Relaxed surfaces of BeGe3HfZrSe (P4/nmm)

Miller indices refer to the conventional cell with roughly a = 3.7 Å, c = 17.3 Å. A slab's termination, or an adsorbate's site, needn't be the most stable one. Unless it was free, the lattice is the bulk crystal's, which may come from another functional.

A (001) slab (2 Be, 6 Ge, 2 Hf, 2 Se and 2 Zr atoms), relaxed in r2SCAN:
14
Lattice="3.7232 0 0 0 3.7232 0 0 0 30.1903" pbc="T T F"
Se 2.792 2.792 7.394
Zr 0.931 0.931 8.48
Ge 2.792 0.931 10.634
Ge 0.931 2.792 10.634
Hf 2.792 2.792 12.803
Ge 0.931 0.931 13.631
Be 2.792 0.931 15.095
Be 0.931 2.792 15.095
Ge 2.792 2.792 16.56
Hf 0.931 0.931 17.387
Ge 2.792 0.931 19.556
Ge 0.931 2.792 19.556
Zr 2.792 2.792 21.71
Se 0.931 0.931 22.796

A (113) slab (10 Be, 30 Ge, 10 Hf, 10 Se and 10 Zr atoms), relaxed in r2SCAN:
70
Lattice="5.2654 0 0 2.6327 18.9476 0 0 0 26.2274" pbc="T T F"
Ge 1.317 2.873 7.736
Ge 3.948 2.873 7.736
Se 2.633 6.233 7.736
Ge 5.265 18.534 7.658
Zr 5.265 5.384 7.848
Hf 5.265 0.28 8.219
Be 3.946 16.747 8.433
Be 6.585 16.747 8.433
Se 5.265 8.193 8.619
Ge 5.265 14.825 8.591
Ge 3.942 11.614 8.691
Ge 6.589 11.614 8.691
Hf 2.633 14.13 8.782
Zr 2.633 8.994 9.148
Zr 2.633 4.35 9.951
Ge 1.311 1.838 10.17
Ge 3.954 1.838 10.17
Ge 2.633 17.395 10.205
Se 5.265 5.229 10.416
Hf 5.265 18.249 10.529
Be 4.1 15.633 10.68
Be 6.431 15.633 10.68
Hf 5.265 13.069 10.924
Se 2.633 7.094 11.09
Ge 3.949 10.549 11.136
Ge 6.582 10.549 11.136
Ge 2.633 13.868 11.359
Zr 5.265 7.975 11.466
Zr 5.265 3.261 12.352
Ge 1.317 0.737 12.644
Ge 3.949 0.737 12.644
Ge 5.265 16.462 12.56
Se 2.633 4.158 12.707
Hf 2.633 17.162 12.947
Be 4.023 14.558 13.114
Be 6.508 14.558 13.114
Hf 2.633 11.954 13.281
Se 5.265 6.011 13.52
Ge 1.316 9.431 13.584
Ge 3.949 9.431 13.584
Ge 5.265 12.654 13.668
Zr 2.633 6.908 13.875
Zr 2.633 2.193 14.761
Ge 2.633 15.248 14.868
Se 5.265 3.075 15.138
Ge 3.949 18.567 15.092
Ge 6.582 18.567 15.092
Hf 5.265 16.047 15.303
Be 4.1 13.483 15.547
Be 6.431 13.483 15.547
Hf 5.265 10.867 15.698
Se 2.633 4.939 15.811
Ge 2.633 11.721 16.022
Ge 1.322 8.331 16.058
Ge 3.944 8.331 16.058
Zr 5.265 5.819 16.276
Zr 5.265 1.174 17.079
Hf 2.633 14.986 17.445
Ge 3.942 17.502 17.536
Ge 6.589 17.502 17.536
Se 2.633 1.975 17.608
Ge 5.265 14.291 17.636
Be 3.946 12.369 17.794
Be 6.585 12.369 17.794
Hf 2.633 9.888 18.008
Zr 2.633 4.784 18.379
Se 5.265 3.936 18.491
Ge 1.316 7.295 18.491
Ge 3.95 7.295 18.491
Ge 5.265 10.582 18.569

A (102) slab (6 Be, 18 Ge, 6 Hf, 6 Se and 6 Zr atoms), relaxed in r2SCAN:
42
Lattice="3.7232 0 0 0 18.7638 0 0 0 24.6976" pbc="T T F"
Se 2.792 4.484 7.639
Ge 2.792 13.789 7.612
Ge 2.792 9.71 7.848
Ge 2.792 0.624 7.945
Be 0.931 14.701 8.307
Zr 0.931 2.888 8.933
Hf 0.931 11.919 8.869
Zr 2.792 7.001 8.999
Hf 2.792 16.664 9.008
Ge 0.931 9.126 9.511
Ge 0.931 0.046 9.593
Be 2.792 13.97 9.936
Se 0.931 5.476 10.29
Ge 0.931 15.405 10.514
Ge 2.792 11.843 10.862
Se 2.792 2.909 11.028
Ge 2.792 8.352 11.454
Be 0.931 13.227 11.497
Ge 2.792 18.041 11.52
Hf 0.931 10.359 12.24
Zr 0.931 1.301 12.336
Zr 2.792 5.642 12.362
Hf 2.792 15.348 12.457
Ge 0.931 7.667 13.178
Be 2.792 12.481 13.2
Ge 0.931 17.356 13.244
Se 0.931 4.034 13.67
Ge 0.931 13.864 13.835
Ge 2.792 10.303 14.183
Se 2.792 1.467 14.408
Be 0.931 11.737 14.761
Ge 2.792 6.897 15.105
Ge 2.792 16.582 15.187
Hf 0.931 9.044 15.69
Zr 0.931 18.707 15.698
Zr 2.792 4.055 15.765
Hf 2.792 13.788 15.828
Be 2.792 11.006 16.391
Ge 0.931 6.32 16.753
Ge 0.931 15.997 16.849
Se 0.931 2.46 17.059
Ge 0.931 11.918 17.085

A (112) slab (10 Be, 30 Ge, 10 Hf, 10 Se and 10 Zr atoms), relaxed in r2SCAN with the first 23 atoms held:
70
Lattice="5.2654 0 0 0 18.0099 0 0 0 26.9989" pbc="T T F"
Ge 1.316 2.717 11.319
Ge 3.949 2.717 11.319
Se 2.633 8.053 11.574
Ge 0 17.476 11.702
Hf 2.633 0.266 11.946
Zr 0 8.979 11.857
Be 1.316 15.701 12.535
Be 3.949 15.701 12.535
Hf 2.633 13.126 13.125
Zr 0 4.412 13.214
Ge 0 13.926 13.369
Se 2.633 5.339 13.497
Ge 1.316 1.947 13.836
Ge 3.949 1.947 13.836
Ge 1.316 10.675 13.752
Ge 3.949 10.675 13.752
Se 0 7.283 14.091
Ge 2.633 16.706 14.219
Zr 2.633 8.21 14.375
Hf 0 17.506 14.464
Be 1.316 14.931 15.053
Be 3.949 14.931 15.053
Hf 0 12.357 15.642
Ge 0 15.054 7.844
Be 1.058 17.065 7.889
Be 4.207 17.065 7.889
Se 2.633 6.784 8.309
Hf 2.633 14.683 8.309
Zr 0 5.939 8.524
Ge 1.316 12.184 8.589
Ge 3.949 12.184 8.589
Ge 1.323 3.446 8.766
Ge 3.942 3.446 8.766
Ge 2.633 0.118 8.994
Se 0 8.818 8.981
Zr 2.633 9.65 9.402
Hf 0 0.97 9.503
Be 1.196 16.377 10.034
Be 4.069 16.377 10.034
Hf 0 13.889 10.648
Zr 2.633 5.198 10.751
Ge 2.633 14.713 10.903
Se 0 6.124 11.09
Ge 1.32 11.457 11.164
Ge 3.946 11.457 11.164
Zr 2.633 3.651 15.78
Ge 2.633 13.181 15.879
Se 0 4.565 16.032
Ge 1.32 1.152 16.439
Ge 3.945 1.152 16.439
Ge 1.317 9.902 16.364
Ge 3.948 9.902 16.364
Se 2.633 6.498 16.503
Ge 0 15.945 16.67
Zr 0 7.415 16.864
Hf 2.633 16.698 16.923
Be 1.339 14.165 17.588
Be 3.926 14.165 17.588
Hf 2.633 11.689 18.1
Zr 0 2.921 18.205
Se 2.633 3.774 18.64
Ge 0 12.503 18.632
Ge 1.317 9.162 18.899
Ge 3.948 9.162 18.899
Ge 1.32 0.381 19
Ge 3.946 0.381 19
Zr 2.633 6.654 19.066
Hf 0 15.889 19.23
Se 0 5.816 19.278
Ge 2.633 15.167 19.387

A (223) slab (16 Be, 48 Ge, 16 Hf, 16 Se and 16 Zr atoms), relaxed in r2SCAN with the first 43 atoms held:
112
Lattice="5.2654 0 0 2.6327 35.3399 0 0 0 25.0665" pbc="T T F"
Hf 2.633 18.725 10.578
Hf 2.633 31.637 10.837
Se 2.633 8.502 10.935
Ge 5.265 32.452 11.024
Ge 1.316 3.161 11.061
Ge 3.949 3.161 11.061
Zr 5.265 9.446 11.151
Be 1.316 16.199 11.349
Be 3.949 16.199 11.349
Zr 5.265 22.952 11.547
Ge 3.949 29.237 11.638
Ge 6.582 29.237 11.638
Ge 2.633 35.286 11.674
Se 2.633 23.896 11.764
Hf 2.633 0.761 11.861
Hf 2.633 13.673 12.12
Se 5.265 25.878 12.218
Ge 5.265 14.488 12.307
Ge 3.949 20.537 12.344
Ge 6.582 20.537 12.344
Zr 2.633 26.822 12.434
Be 3.949 33.575 12.632
Be 6.582 33.575 12.632
Zr 5.265 4.988 12.83
Ge 1.316 11.273 12.921
Ge 3.949 11.273 12.921
Se 2.633 5.932 13.047
Ge 2.633 17.322 12.957
Hf 5.265 18.137 13.144
Hf 5.265 31.049 13.403
Se 5.265 7.913 13.501
Ge 1.316 2.573 13.627
Ge 3.949 2.573 13.627
Ge 2.633 31.863 13.59
Zr 2.633 8.858 13.717
Be 1.316 15.611 13.915
Be 3.949 15.611 13.915
Zr 2.633 22.363 14.113
Ge 3.949 28.649 14.204
Ge 6.582 28.649 14.204
Ge 5.265 34.698 14.24
Se 5.265 23.308 14.33
Hf 5.265 0.173 14.427
Ge 2.633 18.501 7.689
Se 2.633 7.009 7.767
Ge 1.305 12.492 7.857
Ge 3.961 12.492 7.857
Ge 2.633 32.585 7.939
Be 3.684 34.6 7.894
Be 6.847 34.6 7.894
Zr 5.265 6.201 8.057
Hf 5.265 19.149 8.208
Se 5.265 9.1 8.293
Ge 1.313 3.713 8.473
Ge 3.953 3.713 8.473
Hf 5.265 32.255 8.46
Zr 2.633 9.978 8.673
Be 1.387 16.867 8.826
Be 3.879 16.867 8.826
Ge 2.633 0.405 8.911
Se 5.265 24.433 8.995
Ge 3.95 29.783 8.992
Ge 6.581 29.783 8.992
Zr 2.633 23.599 9.243
Hf 5.265 1.292 9.362
Ge 2.633 15.037 9.435
Hf 5.265 14.323 9.624
Ge 3.952 21.16 9.636
Ge 6.578 21.16 9.636
Se 2.633 26.484 9.557
Zr 5.265 27.322 9.943
Be 3.853 34.09 10.098
Be 6.678 34.09 10.098
Zr 2.633 5.605 10.306
Ge 1.322 11.874 10.345
Ge 3.944 11.874 10.345
Ge 5.265 17.839 10.438
Se 5.265 6.554 10.601
Hf 5.265 13.094 14.626
Se 2.633 25.254 14.661
Ge 2.633 13.972 14.821
Ge 3.954 19.935 14.917
Ge 6.577 19.935 14.917
Zr 5.265 26.204 14.964
Be 3.919 32.987 15.24
Be 6.612 32.987 15.24
Zr 2.633 4.457 15.327
Ge 1.318 10.654 15.62
Ge 3.947 10.654 15.62
Hf 2.633 17.488 15.637
Se 5.265 5.318 15.713
Ge 5.265 16.789 15.834
Hf 2.633 30.541 15.894
Zr 5.265 8.209 16.019
Ge 1.317 1.999 16.264
Ge 3.949 1.999 16.264
Se 2.633 7.376 16.262
Be 1.226 14.934 16.412
Be 4.04 14.934 16.412
Ge 5.265 31.385 16.389
Zr 5.265 21.823 16.591
Ge 3.939 28.098 16.814
Ge 6.592 28.098 16.814
Hf 5.265 34.842 16.774
Hf 2.633 12.657 17.044
Se 2.633 22.702 16.972
Ge 2.633 34.099 16.974
Zr 2.633 25.6 17.204
Ge 3.938 19.314 17.41
Ge 6.593 19.314 17.41
Ge 5.265 13.291 17.545
Se 5.265 24.805 17.495

A (223) slab (16 Be, 48 Ge, 16 Hf, 16 Se and 16 Zr atoms), relaxed in r2SCAN with the first 46 atoms held:
112
Lattice="5.2654 0 0 2.6327 35.3399 0 0 0 25.7761" pbc="T T F"
Se 2.633 8.502 10.935
Ge 5.265 32.452 11.024
Ge 1.316 3.161 11.061
Ge 3.949 3.161 11.061
Zr 5.265 9.446 11.151
Be 1.316 16.199 11.349
Be 3.949 16.199 11.349
Zr 5.265 22.952 11.547
Ge 3.949 29.237 11.638
Ge 6.582 29.237 11.638
Ge 2.633 35.286 11.674
Se 2.633 23.896 11.764
Hf 2.633 0.761 11.861
Hf 2.633 13.673 12.12
Se 5.265 25.878 12.218
Ge 5.265 14.488 12.307
Ge 3.949 20.537 12.344
Ge 6.582 20.537 12.344
Zr 2.633 26.822 12.434
Be 3.949 33.575 12.632
Be 6.582 33.575 12.632
Zr 5.265 4.988 12.83
Ge 1.316 11.273 12.921
Ge 3.949 11.273 12.921
Se 2.633 5.932 13.047
Ge 2.633 17.322 12.957
Hf 5.265 18.137 13.144
Hf 5.265 31.049 13.403
Se 5.265 7.913 13.501
Ge 1.316 2.573 13.627
Ge 3.949 2.573 13.627
Ge 2.633 31.863 13.59
Zr 2.633 8.858 13.717
Be 1.316 15.611 13.915
Be 3.949 15.611 13.915
Zr 2.633 22.363 14.113
Ge 3.949 28.649 14.204
Ge 6.582 28.649 14.204
Ge 5.265 34.698 14.24
Se 5.265 23.308 14.33
Hf 5.265 0.173 14.427
Hf 5.265 13.085 14.687
Se 2.633 25.289 14.784
Ge 2.633 13.899 14.873
Ge 3.949 19.948 14.91
Ge 6.582 19.948 14.91
Se 2.633 6.99 7.758
Be 3.685 34.596 7.894
Be 6.846 34.596 7.894
Zr 5.265 6.171 8.046
Ge 2.633 32.58 7.958
Se 5.265 9.181 8.222
Ge 1.313 3.705 8.457
Ge 3.952 3.705 8.457
Hf 5.265 32.244 8.463
Zr 2.633 9.832 8.787
Ge 2.633 0.395 8.916
Se 5.265 24.359 8.999
Ge 3.949 29.775 8.992
Ge 6.581 29.775 8.992
Be 4.199 16.603 9.096
Be 6.332 16.603 9.096
Zr 2.633 23.538 9.244
Hf 5.265 1.288 9.36
Ge 2.633 15.095 9.535
Se 2.633 26.461 9.559
Hf 5.265 14.279 9.744
Ge 3.945 21.074 9.694
Ge 6.586 21.074 9.694
Zr 5.265 27.312 9.944
Be 3.842 34.079 10.095
Be 6.688 34.079 10.095
Ge 1.328 11.865 10.191
Ge 3.938 11.865 10.191
Ge 5.265 18.235 10.198
Zr 2.633 5.586 10.304
Se 5.265 6.55 10.574
Hf 2.633 18.669 10.64
Hf 2.633 31.624 10.86
Zr 5.265 26.216 14.991
Be 3.918 32.988 15.237
Be 6.613 32.988 15.237
Zr 2.633 4.466 15.325
Ge 1.317 10.697 15.507
Ge 3.948 10.697 15.507
Ge 5.265 16.698 15.452
Se 5.265 5.326 15.707
Hf 2.633 17.515 15.661
Hf 2.633 30.546 15.898
Se 2.633 7.312 16.168
Zr 5.265 8.263 16.183
Ge 1.315 1.993 16.267
Ge 3.95 1.993 16.267
Ge 5.265 31.389 16.394
Be 1.329 14.999 16.515
Be 3.937 14.999 16.515
Zr 5.265 21.831 16.607
Ge 3.938 28.121 16.835
Ge 6.593 28.121 16.835
Hf 5.265 34.836 16.777
Se 2.633 22.701 16.989
Ge 2.633 34.099 16.974
Hf 2.633 12.61 17.215
Zr 2.633 25.637 17.294
Ge 3.95 19.359 17.537
Ge 6.581 19.359 17.537
Se 5.265 24.821 17.541
Ge 5.265 13.368 17.726
Ge 1.314 10.199 18.009
Ge 3.951 10.199 18.009
Hf 5.265 16.885 18.002
Ge 2.633 16.101 18.212
